Relaxed point defects in SiSe (Cmc21)

Each is one defect in a periodic cell, named by the atoms that it adds and removes. Nearby atoms may have rearranged, and its site needn't be the most stable one. Unless it was free, the lattice is the bulk crystal's, which may come from another functional.

One interstitial Se atom (Se49Si48, charge +1, atomic moments summing to 0.6 μB), relaxed in r2SCAN+rVV10:
97
Lattice="-5.2517 -7.9671 0 5.2517 -7.9671 0 0 0 27.962" pbc="T T T"
Si -0.018 -15.677 2.12
Si -1.731 -7.711 2.121
Si 1.751 -7.712 2.178
Se 0.038 -11.072 2.348
Se -1.786 -3.105 2.35
Se 1.752 -3.119 2.447
Se -3.5 -6.307 2.639
Se -0.003 -6.314 2.747
Se 3.505 -6.315 2.747
Si -1.704 -9.837 3.189
Si -0.044 -1.87 3.187
Si 1.751 -9.819 3.266
Si -1.684 -9.55 5.525
Se -3.5 -8.07 5.507
Si -0.065 -1.582 5.525
Si 1.75 -9.525 5.628
Se -0.009 -12.78 5.928
Se -1.744 -4.813 5.928
Se 1.75 -4.842 5.941
Se -0.004 -8.098 6.134
Se 3.505 -8.098 6.132
Si 1.749 -11.563 6.823
Si -1.774 -11.541 6.805
Si 0.021 -3.573 6.804
Se -3.505 -8.622 8.032
Si -1.797 -11.868 9.194
Si 1.747 -11.878 9.23
Si 0.041 -3.901 9.194
Se -0.022 -8.676 9.683
Se 3.516 -8.676 9.682
Se -0.029 -13.247 9.792
Se 1.748 -5.353 9.752
Se -1.728 -5.28 9.791
Si 1.748 -9.922 10.521
Se -3.505 -8.491 10.49
Si -1.696 -9.973 10.602
Si -0.062 -2.006 10.602
Si -1.71 -10.315 12.928
Si 1.749 -10.267 12.877
Si -0.045 -2.348 12.928
Se -0.006 -6.95 13.099
Se 3.506 -6.951 13.098
Se -3.502 -6.869 13.329
Se 1.749 -3.733 13.393
Se 0.035 -11.693 13.494
Se -1.789 -3.728 13.495
Si -1.729 -8.187 14.012
Si 1.75 -8.171 13.984
Si -0.024 -0.221 14.012
Si 1.751 -8.384 16.339
Si -1.733 -8.401 16.354
Si -0.018 -0.434 16.354
Se -1.75 -13.058 16.503
Se 0.001 -5.092 16.504
Se 1.751 -13.034 16.563
Se -3.501 -9.815 16.818
Se 0.014 -9.819 16.86
Se 3.488 -9.819 16.86
Si -0.005 -14.249 17.43
Si -1.745 -6.282 17.43
Si 1.752 -6.28 17.43
Si -0.004 -14.471 19.776
Si -1.743 -6.504 19.777
Si 1.752 -6.497 19.777
Se -1.753 -11.209 19.889
Se 1.753 -11.201 19.89
Se 0.008 -3.242 19.889
Se -3.5 -7.96 20.168
Se 0.005 -7.965 20.174
Se 3.499 -7.964 20.175
Si 0.002 -12.356 20.865
Si -1.748 -4.389 20.864
Si 1.753 -4.396 20.881
Si 0.004 -11.799 23.207
Si -1.748 -3.832 23.206
Si 1.754 -3.837 23.224
Se -3.498 -7.06 23.525
Se 3.5 -7.05 23.52
Se 0.008 -7.05 23.519
Se 1.754 -10.36 23.647
Se -1.747 -10.362 23.656
Se 0.002 -2.396 23.657
Si 0.003 -13.808 24.406
Si -1.746 -5.841 24.406
Si 1.754 -5.846 24.431
Si 0 -13.667 26.736
Si -1.745 -5.701 26.735
Si 1.754 -5.71 26.768
Se -3.5 -9.086 26.916
Se 0.012 -9.07 26.884
Se 3.493 -9.071 26.885
Se -1.747 -12.273 27.314
Se 1.754 -12.274 27.288
Se 0.002 -4.306 27.313
Si -0.007 -15.809 27.741
Si -1.74 -7.842 27.741
Si 1.752 -7.85 27.786

One interstitial Se atom (Se49Si48, charge -1, atomic moments summing to 0.6 μB), relaxed in r2SCAN+rVV10:
97
Lattice="-5.2517 -7.9671 0 5.2517 -7.9671 0 0 0 27.962" pbc="T T T"
Si 0.076 -15.569 2.206
Si 1.827 -7.618 2.241
Si -1.675 -7.634 2.288
Se 1.861 -2.941 2.341
Se 0.065 -10.913 2.379
Se -1.667 -2.97 2.416
Se 0.076 -6.191 2.745
Se 3.576 -6.16 2.657
Se -3.425 -6.192 2.754
Si 1.821 -9.74 3.306
Si 0.112 -1.755 3.259
Si -1.672 -9.75 3.367
Si 1.811 -9.551 5.635
Si 0.13 -1.589 5.587
Si -1.67 -9.564 5.735
Se 3.592 -8.048 5.78
Se 0.065 -12.811 5.899
Se -1.68 -4.853 5.908
Se 1.765 -4.798 5.866
Se 0.086 -8.091 6.13
Se -3.417 -8.1 6.167
Si -1.722 -11.667 6.834
Si 1.832 -11.603 6.831
Si -0.046 -3.532 6.914
Se 3.746 -9.901 8.241
Si -1.724 -12.048 9.241
Si 1.885 -11.901 9.193
Si 0.128 -4.176 9.218
Se -0.083 -8.765 9.644
Se -3.574 -8.695 9.757
Se 1.854 -5.569 9.833
Se -1.716 -5.464 9.781
Se 0.1 -13.309 9.858
Si -0.143 -2.062 10.275
Si -1.836 -10.044 10.481
Si 1.648 -9.993 10.56
Se 3.366 -8.483 10.903
Si -0.12 -2.287 12.688
Si -1.846 -10.261 12.848
Si 1.607 -10.272 12.876
Se -0.076 -6.879 13.117
Se -3.6 -6.85 13.152
Se -1.843 -3.646 13.418
Se 1.624 -3.599 13.508
Se -0.13 -11.589 13.638
Se 3.417 -6.688 13.601
Si -1.841 -8.142 13.921
Si -0.089 -0.209 13.906
Si 1.657 -8.148 13.981
Si -1.828 -8.34 16.294
Si 1.651 -8.339 16.32
Si -0.067 -0.408 16.251
Se 1.678 -12.951 16.566
Se -0.069 -4.994 16.553
Se -1.824 -12.87 16.708
Se -3.57 -9.719 16.933
Se 3.417 -9.737 16.854
Se -0.09 -9.705 16.971
Si -0.076 -14.22 17.372
Si -1.822 -6.235 17.399
Si 1.683 -6.225 17.424
Si -0.052 -14.435 19.729
Si -1.808 -6.453 19.761
Si 1.686 -6.45 19.772
Se 1.724 -11.144 19.937
Se -0.035 -3.186 19.942
Se -1.79 -11.107 19.974
Se -3.557 -7.892 20.24
Se 3.441 -7.896 20.207
Se -0.062 -7.885 20.256
Si -0.038 -12.327 20.864
Si -1.785 -4.363 20.9
Si 1.723 -4.352 20.901
Si 0.003 -11.774 23.221
Si -1.747 -3.81 23.255
Si 1.753 -3.802 23.251
Se -3.462 -6.99 23.561
Se 0.028 -6.986 23.572
Se 3.528 -6.989 23.556
Se -1.741 -10.332 23.688
Se 1.752 -10.332 23.676
Se 0.002 -2.358 23.686
Si 0.032 -13.757 24.458
Si -1.721 -5.798 24.5
Si 1.781 -5.792 24.482
Si 0.048 -13.577 26.788
Si -1.701 -5.635 26.84
Si 1.805 -5.622 26.814
Se -3.43 -8.917 26.903
Se 0.057 -8.918 26.917
Se 3.561 -8.931 26.923
Se -1.699 -12.153 27.28
Se 1.802 -12.167 27.311
Se 0.052 -4.201 27.307
Si 0.067 -15.701 27.829
Si -1.69 -7.762 27.893
Si 1.812 -7.748 27.86

Si in place of one Se atom (Se47Si49, charge +2), relaxed in r2SCAN+rVV10:
96
Lattice="-5.2517 -7.9671 0 5.2517 -7.9671 0 0 0 27.962" pbc="T T T"
Si -0.006 -15.774 2.21
Si -1.754 -7.81 2.209
Si 1.738 -7.809 2.208
Se -0.006 -11.171 2.502
Se -1.757 -3.2 2.495
Se 1.745 -3.2 2.495
Se -3.507 -6.423 2.799
Se -0.008 -6.418 2.801
Se 3.492 -6.424 2.797
Si -1.757 -9.908 3.32
Si 1.744 -9.907 3.318
Si -0.005 -1.941 3.316
Si -1.754 -9.638 5.669
Si 1.744 -9.637 5.667
Si -0.004 -1.666 5.667
Se -1.76 -5.016 6.048
Se 1.752 -5.015 6.049
Se -0.004 -12.999 6.069
Se -3.505 -8.24 6.227
Se -0.005 -8.226 6.194
Se 3.496 -8.239 6.223
Si -1.749 -11.692 6.84
Si 1.742 -11.693 6.838
Si -0.004 -3.728 6.821
Si -0.003 -3.843 9.241
Si -1.758 -11.798 9.259
Si 1.752 -11.799 9.257
Se -0.003 -8.437 9.741
Se -3.497 -8.414 9.83
Se 3.492 -8.415 9.829
Se -1.752 -5.172 9.945
Se 1.745 -5.173 9.945
Se -0.003 -13.12 9.977
Si 1.732 -9.772 10.449
Si -0.002 -1.804 10.427
Si -1.737 -9.77 10.451
Si -1.751 -9.947 12.803
Si 1.746 -9.948 12.801
Si -0.003 -2.024 12.767
Se -3.495 -6.51 13.217
Se -0.003 -6.532 13.15
Se 3.489 -6.511 13.215
Se -1.757 -3.307 13.512
Se 1.751 -3.307 13.51
Se -0.002 -11.169 13.691
Si -0.003 -15.818 13.82
Si -1.736 -7.851 13.894
Si 1.73 -7.852 13.892
Si -1.67 -8.156 16.243
Si 1.662 -8.157 16.241
Si -0.004 -0.17 16.164
Se -1.734 -12.644 16.569
Se 1.726 -12.643 16.573
Se -0.004 -4.717 16.56
Se -3.516 -9.436 16.827
Se 3.508 -9.434 16.832
Si -0.004 -9.469 17.249
Si -1.779 -6.023 17.226
Si 1.771 -6.025 17.223
Si -0.005 -13.988 17.253
Si -0.004 -14.413 19.608
Si -1.766 -6.423 19.559
Si 1.758 -6.423 19.557
Se -0.003 -7.987 19.755
Se -1.777 -11.19 19.945
Se 1.771 -11.19 19.946
Se -0.005 -3.118 19.978
Se -3.494 -7.848 20.112
Se 3.487 -7.845 20.12
Si -0.003 -12.383 20.823
Si -1.706 -4.415 20.837
Si 1.698 -4.414 20.835
Si -0.005 -12.084 23.215
Si -1.752 -4.113 23.227
Si 1.742 -4.114 23.225
Se -0.005 -7.362 23.452
Se -3.509 -7.407 23.579
Se 3.5 -7.411 23.584
Se -1.756 -10.669 23.738
Se 1.745 -10.67 23.74
Se -0.004 -2.712 23.782
Si -0.004 -14.114 24.405
Si -1.749 -6.153 24.386
Si 1.739 -6.154 24.385
Si -0.003 -13.891 26.749
Si -1.743 -5.927 26.738
Si 1.732 -5.928 26.737
Se -3.506 -9.296 26.989
Se -0.007 -9.285 26.961
Se 3.494 -9.296 26.992
Se -1.763 -12.503 27.301
Se 1.754 -12.5 27.303
Se -0.004 -4.529 27.333
Si -1.753 -8.038 27.816
Si 1.74 -8.039 27.814
Si -0.005 -0.075 27.817

Si in place of one Se atom (Se47Si49, charge -2), relaxed in r2SCAN+rVV10:
96
Lattice="-5.2517 -7.9671 0 5.2517 -7.9671 0 0 0 27.962" pbc="T T T"
Si 0.001 -15.727 0.021
Si -1.743 -7.57 2.343
Si 1.743 -7.571 2.344
Si 0 -15.551 2.38
Se -0.001 -10.828 2.503
Se -1.749 -2.837 2.492
Se 1.748 -2.837 2.49
Se -3.5 -6.118 2.775
Se 0 -6.1 2.75
Se 3.501 -6.118 2.776
Si -1.744 -9.653 3.475
Si 1.742 -9.653 3.476
Si -0.001 -1.708 3.508
Si -1.747 -9.456 5.822
Si 1.741 -9.455 5.823
Se -0.003 -12.63 5.935
Se -1.781 -4.632 5.906
Se 1.773 -4.635 5.907
Si -0.003 -1.503 5.868
Se -0.003 -7.938 6.041
Se -3.503 -7.974 6.165
Se 3.497 -7.973 6.166
Si -1.716 -11.495 7.018
Si 1.708 -11.493 7.021
Si -0.004 -3.605 6.98
Si -1.764 -12.079 9.332
Si 1.755 -12.078 9.333
Si -0.004 -8.649 9.327
Si -0.003 -4.277 9.311
Se -3.546 -8.97 9.576
Se 3.537 -8.971 9.574
Se -0.004 -13.549 9.682
Se -1.779 -5.704 9.676
Se 1.771 -5.705 9.675
Si -1.58 -9.986 10.36
Si 1.571 -9.985 10.362
Si -0.004 -2.225 10.458
Si -1.755 -10.298 12.696
Si 1.746 -10.297 12.698
Si -0.004 -2.374 12.791
Se -0.004 -6.956 13.015
Se -3.508 -6.947 13.027
Se 3.501 -6.946 13.028
Se -0.004 -11.669 13.344
Se -1.776 -3.73 13.373
Se 1.768 -3.731 13.372
Si -1.754 -8.222 13.832
Si 1.746 -8.22 13.834
Si -0.004 -0.243 13.844
Si -1.754 -8.385 16.196
Si 1.746 -8.384 16.197
Si -0.005 -0.413 16.21
Se -1.754 -13.005 16.511
Se 1.747 -13.004 16.512
Se -0.003 -5.039 16.5
Se -3.506 -9.768 16.809
Se -0.004 -9.767 16.811
Se 3.497 -9.769 16.809
Si -0.003 -14.256 17.344
Si -1.751 -6.298 17.331
Si 1.744 -6.297 17.332
Si -0.002 -14.453 19.707
Si -1.751 -6.486 19.694
Si 1.746 -6.486 19.694
Se -1.748 -11.187 19.939
Se 1.746 -11.186 19.938
Se -0.001 -3.214 19.929
Se -3.501 -7.917 20.195
Se -0.002 -7.919 20.189
Se 3.497 -7.917 20.195
Si -0.001 -12.382 20.883
Si -1.748 -4.414 20.868
Si 1.746 -4.414 20.868
Si -1.748 -3.881 23.238
Si 1.748 -3.88 23.238
Si 0 -11.857 23.255
Se -3.501 -7.058 23.6
Se 0.001 -7.055 23.594
Se 3.502 -7.057 23.599
Se -1.75 -10.404 23.687
Se 1.751 -10.405 23.686
Se 0 -2.429 23.683
Si 0.001 -13.832 24.529
Si -1.748 -5.85 24.51
Si 1.75 -5.85 24.51
Si 0.001 -13.621 26.88
Si -1.746 -5.639 26.854
Si 1.748 -5.639 26.854
Se -3.501 -8.911 26.994
Se 0.002 -8.919 26.995
Se 3.503 -8.911 26.994
Se -1.749 -12.169 27.315
Se 1.751 -12.169 27.316
Se 0.001 -4.193 27.312
Si -1.746 -7.739 27.953
Si 1.749 -7.739 27.954

Si in place of one Se atom (Se47Si49, charge +1, atomic moments summing to 0.6 μB), relaxed in r2SCAN+rVV10:
96
Lattice="-5.2517 -7.9671 0 5.2517 -7.9671 0 0 0 27.962" pbc="T T T"
Si -0.006 -15.784 2.216
Si -1.755 -7.816 2.214
Si 1.742 -7.816 2.214
Se -0.006 -11.166 2.512
Se -1.755 -3.197 2.506
Se 1.744 -3.197 2.506
Se -3.507 -6.421 2.789
Se -0.006 -6.417 2.785
Se 3.494 -6.421 2.788
Si -1.758 -9.904 3.327
Si 1.747 -9.904 3.327
Si -0.006 -1.937 3.327
Si -1.754 -9.656 5.672
Si 1.744 -9.656 5.671
Si -0.005 -1.687 5.671
Se -0.004 -13.005 6.092
Se -1.76 -5.022 6.071
Se 1.751 -5.022 6.071
Se -3.505 -8.26 6.234
Se 3.496 -8.26 6.232
Se -0.005 -8.243 6.194
Si -0.004 -3.732 6.841
Si -1.751 -11.697 6.856
Si 1.742 -11.697 6.855
Si -1.759 -11.814 9.269
Si 1.751 -11.814 9.269
Si -0.004 -3.854 9.251
Se -0.003 -8.467 9.729
Se -3.497 -8.438 9.812
Se 3.49 -8.439 9.811
Se -1.752 -5.199 9.935
Se 1.744 -5.2 9.934
Se -0.004 -13.142 9.976
Si -0.003 -1.818 10.439
Si -1.74 -9.787 10.462
Si 1.734 -9.787 10.462
Si -1.756 -9.956 12.812
Si 1.75 -9.956 12.812
Si -0.003 -2.024 12.778
Se -0.003 -6.561 13.126
Se -3.494 -6.521 13.193
Se 3.487 -6.521 13.191
Se -1.756 -3.337 13.485
Se 1.749 -3.337 13.485
Se -0.003 -11.188 13.681
Si -0.004 -15.819 13.831
Si -1.741 -7.858 13.901
Si 1.736 -7.858 13.9
Si 1.668 -8.154 16.249
Si -0.002 -0.159 16.172
Si -1.675 -8.154 16.25
Se -0.003 -4.731 16.54
Se -1.734 -12.638 16.568
Se 1.727 -12.64 16.568
Se -3.518 -9.449 16.809
Se 3.512 -9.447 16.809
Si -1.782 -6.021 17.231
Si 1.776 -6.021 17.231
Si -0.004 -13.979 17.268
Si -0.003 -9.461 17.257
Si -0.003 -14.407 19.618
Si -1.771 -6.419 19.564
Si 1.764 -6.419 19.563
Se -0.003 -7.979 19.761
Se -1.775 -11.194 19.954
Se 1.767 -11.193 19.954
Se -0.004 -3.131 19.975
Se -3.495 -7.858 20.089
Se 3.489 -7.857 20.092
Si -0.004 -12.387 20.845
Si -1.71 -4.416 20.849
Si 1.701 -4.417 20.849
Si -0.005 -12.06 23.236
Si -1.75 -4.092 23.238
Si 1.741 -4.091 23.238
Se -0.005 -7.325 23.44
Se -3.511 -7.358 23.547
Se 3.501 -7.359 23.549
Se -1.758 -10.638 23.729
Se 1.748 -10.639 23.73
Se -0.005 -2.674 23.758
Si -0.005 -14.092 24.418
Si -1.75 -6.134 24.396
Si 1.74 -6.133 24.396
Si -1.745 -5.923 26.745
Si 1.734 -5.923 26.746
Si -0.005 -13.888 26.756
Se -3.507 -9.269 26.972
Se -0.006 -9.256 26.951
Se 3.496 -9.269 26.973
Se -1.763 -12.481 27.271
Se 1.753 -12.481 27.271
Se -0.005 -4.51 27.299
Si -1.756 -8.028 27.824
Si 1.745 -8.028 27.824
Si -0.005 -0.063 27.828

Si in place of one Se atom (Se47Si49, charge -1, atomic moments summing to 0.4 μB), loosely relaxed in r2SCAN+rVV10:
96
Lattice="-5.2517 -7.9671 0 5.2517 -7.9671 0 0 0 27.962" pbc="T T T"
Si -1.75 -7.554 2.337
Si 1.749 -7.554 2.337
Si -0.001 -15.534 2.353
Se -0.001 -10.832 2.494
Se -1.756 -2.867 2.526
Se 1.755 -2.867 2.527
Se -3.504 -6.113 2.791
Se -0.001 -6.124 2.836
Se 3.503 -6.113 2.791
Si -1.737 -9.644 3.452
Si 1.736 -9.644 3.451
Si -0.001 -1.696 3.474
Si -1.76 -9.481 5.806
Si 1.756 -9.481 5.806
Si -0.002 -1.513 5.825
Se -0.002 -12.687 5.918
Se -1.746 -4.754 5.946
Se 1.741 -4.754 5.946
Se -3.504 -8 6.175
Se 3.5 -8 6.175
Se -0.002 -8.058 6.322
Si -1.761 -11.56 6.936
Si 1.756 -11.56 6.936
Si -0.002 -3.608 6.959
Si -1.738 -11.991 9.297
Si 1.729 -11.991 9.297
Si -0.004 -4.157 9.312
Se -3.556 -8.871 9.582
Se 3.548 -8.871 9.582
Se -0.004 -13.474 9.684
Si -0.004 -8.376 9.675
Se -1.792 -5.559 9.719
Se 1.784 -5.559 9.72
Si -1.626 -9.915 10.379
Si 1.617 -9.915 10.379
Si -0.004 -2.129 10.475
Si -1.762 -10.304 12.711
Si 1.753 -10.304 12.711
Si -0.005 -2.352 12.806
Se -3.506 -6.957 13.012
Se -0.004 -6.984 12.99
Se 3.499 -6.957 13.012
Se -0.004 -11.68 13.321
Se -1.766 -3.743 13.34
Se 1.757 -3.743 13.339
Si -1.761 -8.224 13.844
Si 1.753 -8.224 13.844
Si -0.004 -0.229 13.867
Si -1.752 -8.386 16.205
Si 1.746 -8.387 16.205
Si -0.004 -0.405 16.224
Se -1.753 -13.014 16.48
Se 1.746 -13.014 16.479
Se -0.003 -5.058 16.461
Se -3.507 -9.782 16.777
Se -0.003 -9.786 16.777
Se 3.5 -9.783 16.777
Si -0.003 -14.247 17.345
Si -1.753 -6.291 17.325
Si 1.747 -6.291 17.326
Si -0.002 -14.456 19.704
Si -1.751 -6.495 19.688
Si 1.748 -6.495 19.688
Se -1.75 -11.195 19.915
Se 1.747 -11.195 19.916
Se -0.001 -3.227 19.909
Se -3.502 -7.93 20.169
Se -0.002 -7.931 20.169
Se 3.499 -7.93 20.169
Si -0.001 -12.383 20.865
Si -1.751 -4.419 20.852
Si 1.749 -4.419 20.852
Si 0 -11.868 23.236
Si -1.75 -3.901 23.225
Si 1.75 -3.901 23.224
Se -3.501 -7.094 23.599
Se 0 -7.092 23.594
Se 3.502 -7.094 23.599
Se -1.752 -10.425 23.681
Se 1.752 -10.424 23.681
Se 0 -2.458 23.679
Si 0 -13.848 24.5
Si -1.749 -5.877 24.492
Si 1.75 -5.877 24.492
Si 0 -13.623 26.849
Si -1.75 -5.648 26.839
Si 1.75 -5.648 26.838
Se -3.501 -8.943 27.02
Se 0 -8.939 27.005
Se 3.501 -8.943 27.02
Se -1.749 -12.185 27.32
Se 1.75 -12.185 27.32
Se 0 -4.219 27.334
Si -1.747 -7.747 27.942
Si 1.748 -7.747 27.941
Si 0 -15.723 27.957

Se in place of one Si atom (Se49Si47, charge +2), loosely relaxed in r2SCAN+rVV10:
96
Lattice="-5.2517 -7.9671 0 5.2517 -7.9671 0 0 0 27.962" pbc="T T T"
Si -0.001 -15.547 2.303
Si -1.754 -7.58 2.301
Si 1.751 -7.581 2.301
Se -0.001 -10.864 2.446
Se -1.752 -2.894 2.441
Se 1.75 -2.893 2.441
Se -3.503 -6.132 2.743
Se -0.002 -6.133 2.736
Se 3.5 -6.133 2.744
Si -1.751 -9.686 3.384
Si 1.75 -9.686 3.384
Si -0.001 -1.72 3.383
Si -1.752 -9.489 5.733
Si 1.75 -9.489 5.733
Si -0.001 -1.521 5.733
Se 0 -12.758 5.884
Se -1.754 -4.793 5.878
Se 1.754 -4.793 5.878
Se -3.503 -8.041 6.168
Se -0.001 -8.04 6.16
Se 3.501 -8.041 6.168
Si -1.75 -11.586 6.839
Si 1.75 -11.586 6.84
Si 0 -3.625 6.827
Si -1.75 -12.068 9.204
Si 1.753 -12.068 9.204
Si 0.001 -4.112 9.19
Se -3.496 -8.798 9.641
Se 0.003 -8.81 9.62
Se 3.502 -8.797 9.641
Se 0.002 -13.486 9.712
Se -1.749 -5.519 9.718
Se 1.752 -5.518 9.718
Si -1.745 -10.074 10.435
Si 1.752 -10.074 10.435
Si 0.003 -2.109 10.409
Si -1.744 -10.296 12.778
Si 1.748 -10.296 12.777
Si 0.003 -2.362 12.751
Se -3.502 -6.925 13.064
Se 0.003 -6.921 13.054
Se 3.506 -6.924 13.066
Se 0.002 -11.68 13.379
Se -1.751 -3.706 13.388
Se 1.756 -3.707 13.388
Si 0.002 -0.245 13.819
Si -1.743 -8.19 13.866
Si 1.748 -8.19 13.866
Si -1.74 -8.393 16.226
Si 1.743 -8.394 16.227
Si 0.001 -0.505 16.195
Se -1.764 -12.993 16.518
Se 1.766 -12.993 16.521
Se 0.002 -5.041 16.525
Se -3.48 -9.803 16.829
Se 0.001 -9.793 16.812
Se 3.483 -9.803 16.831
Si 0.001 -14.274 17.203
Si -1.743 -6.3 17.355
Si 1.746 -6.3 17.356
Si 0.001 -14.741 19.514
Si -1.734 -6.549 19.723
Si 1.733 -6.549 19.724
Se -0.002 -3.295 19.921
Se -1.723 -11.325 19.983
Se 1.719 -11.325 19.98
Se -3.482 -8.028 20.195
Se 0 -8.011 20.184
Se 3.484 -8.027 20.195
Si -1.712 -4.495 20.957
Si 1.709 -4.494 20.957
Se 0.002 -12.574 21.163
Si -1.733 -3.822 23.297
Si 1.727 -3.822 23.297
Se -0.004 -6.956 23.527
Se -3.528 -6.903 23.511
Se 3.519 -6.905 23.511
Si -0.003 -11.61 23.559
Se -0.004 -2.331 23.641
Se -1.806 -10.237 23.663
Se 1.8 -10.236 23.663
Si -1.748 -5.81 24.537
Si 1.741 -5.81 24.538
Si -0.004 -13.756 24.563
Si -0.003 -13.578 26.909
Se -3.504 -8.89 26.908
Se -0.002 -8.896 26.925
Se 3.5 -8.889 26.908
Si -1.75 -5.621 26.879
Si 1.745 -5.621 26.88
Se -1.76 -12.127 27.295
Se 1.753 -12.127 27.295
Se -0.003 -4.159 27.28
Si -0.002 -15.729 27.914
Si -1.755 -7.755 27.912
Si 1.75 -7.755 27.912

Se in place of one Si atom (Se49Si47, charge -2), loosely relaxed in r2SCAN+rVV10:
96
Lattice="-5.2517 -7.9671 0 5.2517 -7.9671 0 0 0 27.962" pbc="T T T"
Si -0.032 -15.62 2.027
Si -1.752 -7.699 2.099
Si 1.715 -7.703 2.122
Se -0.001 -11.051 2.515
Se 1.733 -3.12 2.572
Se 3.474 -6.329 2.744
Se -1.753 -3.197 2.732
Se -3.52 -6.373 2.791
Se -0.022 -6.393 2.899
Si -0.015 -1.767 3.245
Si -1.763 -9.764 3.274
Si 1.752 -9.771 3.307
Si -1.749 -9.482 5.643
Si 0.002 -1.492 5.608
Si 1.736 -9.485 5.661
Se 0.002 -12.792 5.992
Se 1.748 -4.847 6.008
Se -1.754 -4.883 6.055
Se -3.497 -8.078 6.208
Se -0.008 -8.084 6.238
Se 3.493 -8.068 6.173
Si -1.756 -11.539 6.839
Si -0.007 -3.566 6.816
Si 1.759 -11.547 6.853
Si -1.751 -11.919 9.246
Si 0 -3.937 9.234
Si 1.747 -11.921 9.257
Se 3.493 -8.718 9.639
Se -3.5 -8.708 9.655
Se -0.004 -8.714 9.662
Se 1.744 -5.372 9.745
Se -0.004 -13.352 9.753
Se -1.744 -5.364 9.767
Si -1.755 -9.944 10.526
Si 1.747 -9.943 10.527
Si -0.003 -1.969 10.52
Si -1.758 -10.181 12.872
Si 1.746 -10.18 12.873
Si -0.009 -2.212 12.869
Se -0.009 -6.897 13.043
Se 3.494 -6.892 13.047
Se -3.509 -6.889 13.051
Se -0.006 -11.617 13.339
Se -1.757 -3.65 13.344
Se 1.742 -3.65 13.339
Si -1.76 -8.081 13.986
Si 1.742 -8.081 13.984
Si -0.008 -0.113 13.987
Si -1.762 -8.273 16.341
Si 1.741 -8.273 16.336
Si -0.01 -0.302 16.343
Se -0.013 -5.068 16.444
Se -1.755 -13.014 16.486
Se 1.739 -13.012 16.484
Se -3.511 -9.737 16.736
Se -0.01 -9.733 16.744
Se 3.491 -9.74 16.72
Si -0.007 -14.156 17.491
Si -1.76 -6.19 17.476
Si 1.737 -6.188 17.468
Si 0.002 -14.389 19.838
Si -1.756 -6.41 19.826
Si 1.739 -6.405 19.814
Se -0.006 -3.239 19.8
Se -1.704 -11.254 19.95
Se 1.705 -11.237 19.958
Se 3.486 -7.926 20.025
Se -3.494 -7.924 20.102
Se -0.005 -7.912 20.089
Si -1.725 -4.313 20.947
Si 1.72 -4.313 20.945
Si 0.004 -12.365 21.102
Se 3.53 -6.328 23.029
Si 1.673 -3.622 23.247
Se -3.61 -6.435 23.313
Si -1.674 -3.662 23.266
Si 0.011 -12.152 23.503
Se 0.011 -7.061 23.472
Se -0.014 -2.089 23.548
Se -1.682 -10.391 23.64
Se 1.696 -10.425 23.718
Si 1.716 -5.726 24.245
Si -1.709 -5.76 24.281
Se 4.522 -7.2 25.681
Si -0.055 -12.97 25.764
Si 2.014 -5.904 26.571
Si -1.741 -5.814 26.611
Se -0.002 -9.214 26.969
Se -3.476 -9.358 27.142
Se 1.626 -12.66 27.338
Se -1.725 -12.279 27.265
Se 0.099 -4.652 27.374
Se 3.41 -9.634 27.485
Si 1.8 -7.992 27.741
Si -1.77 -7.916 27.694
Si -0.081 -0.163 27.67

Se in place of one Si atom (Se49Si47, charge +1, atomic moments summing to 0.6 μB), relaxed in r2SCAN+rVV10:
96
Lattice="-5.2517 -7.9671 0 5.2517 -7.9671 0 0 0 27.962" pbc="T T T"
Si 0.007 -15.499 2.333
Si -1.739 -7.532 2.329
Si 1.761 -7.52 2.304
Se 0.005 -10.815 2.476
Se -1.745 -2.849 2.472
Se 1.757 -2.849 2.48
Se -3.492 -6.088 2.776
Se 0.009 -6.085 2.78
Se 3.511 -6.083 2.78
Si -1.745 -9.643 3.423
Si 1.757 -9.632 3.403
Si 0.004 -1.678 3.421
Si -1.748 -9.462 5.783
Si 1.753 -9.456 5.767
Si 0.001 -1.496 5.78
Se -0.002 -12.726 5.904
Se -1.753 -4.763 5.894
Se 1.756 -4.761 5.899
Se -3.501 -8.009 6.206
Se 0.002 -8.007 6.207
Se 3.504 -8.006 6.204
Si -1.751 -11.572 6.888
Si 1.752 -11.568 6.874
Si 0 -3.612 6.872
Si -1.751 -12.16 9.235
Si 1.75 -12.159 9.223
Si 0 -4.201 9.219
Se -3.5 -8.956 9.605
Se -0.002 -8.965 9.599
Se 3.499 -8.956 9.6
Se 0.001 -13.599 9.677
Se -1.754 -5.633 9.676
Se 1.751 -5.635 9.679
Si -1.752 -10.181 10.49
Si 1.751 -10.183 10.482
Si -0.002 -2.218 10.468
Si -1.752 -10.379 12.834
Si 1.745 -10.383 12.825
Si -0.005 -2.429 12.811
Se -3.51 -7.029 13.024
Se -0.011 -7.036 13.011
Se 3.493 -7.035 13.007
Se -0.003 -11.798 13.354
Se -1.757 -3.824 13.368
Se 1.748 -3.825 13.366
Si -1.758 -8.257 13.899
Si 1.741 -8.26 13.885
Si -0.011 -0.302 13.865
Si 1.733 -8.413 16.244
Si -0.012 -0.489 16.236
Si -1.758 -8.419 16.258
Se -1.773 -13.079 16.438
Se 1.753 -13.054 16.478
Se -0.026 -5.114 16.462
Se -3.508 -9.843 16.793
Se -0.007 -9.835 16.784
Se 3.475 -9.829 16.819
Si -0.013 -14.278 17.278
Si -1.765 -6.325 17.382
Si 1.728 -6.319 17.356
Si -0.006 -14.648 19.618
Se -1.929 -11.109 19.703
Si -1.775 -6.535 19.749
Si 1.712 -6.457 19.719
Se -0.134 -3.254 19.851
Se 1.615 -11.355 19.965
Se -3.517 -8.027 20.191
Se -0.005 -7.961 20.169
Se 3.448 -7.953 20.2
Si 1.716 -4.313 20.783
Si -1.783 -4.453 20.915
Se 0.023 -12.638 21.184
Si -1.719 -3.783 23.242
Si 1.771 -3.754 23.152
Si 0.05 -11.63 23.471
Se 0.033 -6.891 23.525
Se 3.564 -6.861 23.529
Se -1.736 -10.226 23.581
Se 1.814 -10.216 23.607
Se -3.461 -6.934 23.595
Se 0.023 -2.305 23.583
Si -1.71 -5.745 24.531
Si 1.782 -5.699 24.469
Si 0.057 -13.727 24.56
Si 1.778 -5.528 26.829
Si 0.03 -13.51 26.904
Se 0.015 -8.82 26.941
Se 3.521 -8.818 26.936
Si -1.715 -5.545 26.876
Se -3.483 -8.832 26.96
Se -1.722 -12.057 27.297
Se 1.784 -12.06 27.298
Se 0.031 -4.089 27.295
Si 0.018 -15.653 27.936
Si -1.733 -7.676 27.932
Si 1.768 -7.657 27.899
